Relaxed structures from a DFT study of the gas-phase ligand exchange TiBr4 + Al(CH3)3 → Ti(CH3)Br3 + Al(CH3)2Br

They can include metastable forms and fragments. Learned potentials proposed many of the starting structures.

A free molecule (3 Br, 1 C, 3 H and 1 Ti atoms, singlet), relaxed in ωB97X-D3(BJ):
8
pbc="F F F"
Ti 0.232 0.283 0.834
Br 2.509 -0.119 0.985
Br -0.321 2.533 0.878
Br -1.034 -1.011 2.28
C -0.28 -0.341 -1.007
H 0.303 0.236 -1.742
H -0.049 -1.415 -1.085
H -1.36 -0.166 -1.144

The products' complex (1 Al, 4 Br, 3 C, 9 H and 1 Ti atoms, singlet), relaxed in ωB97X-D3(BJ):
18
pbc="F F F"
Ti 0.786 -1.863 -0.38
Br -0.042 0.359 -1.48
Br 0.9 -0.372 1.7
Br 2.105 -3.412 0.791
Br -1.132 -3.062 -0.85
Al -0.683 1.208 0.707
C 0.016 3.006 0.912
H 1.074 3.069 0.611
H -0.55 3.727 0.298
H -0.054 3.345 1.959
C -2.466 0.555 1.108
H -2.562 -0.521 0.887
H -3.228 1.084 0.512
H -2.72 0.702 2.171
C 1.972 -1.952 -2.035
H 2.325 -2.984 -2.164
H 1.432 -1.607 -2.927
H 2.824 -1.283 -1.82

An intermediate (1 Al, 4 Br, 3 C, 9 H and 1 Ti atoms, singlet), relaxed in ωB97X-D3(BJ):
18
pbc="F F F"
Ti -1.667 -0.973 0.143
Br -2.256 -2.341 1.952
Br -3.169 0.813 0.371
Br -2.645 -2.211 -1.59
Br 0.594 -2.414 -0.159
Al 0.805 -0.066 -0.09
C 2.552 0.742 -0.247
H 3.034 0.473 -1.201
H 2.495 1.843 -0.202
H 3.22 0.411 0.565
C -0.506 0.392 -1.543
H -0.396 1.489 -1.46
H -1.528 0.24 -1.91
H 0.135 0.024 -2.365
C -0.162 0.271 1.64
H 0.633 -0.157 2.279
H -0.055 1.371 1.617
H -1.086 0.092 2.202
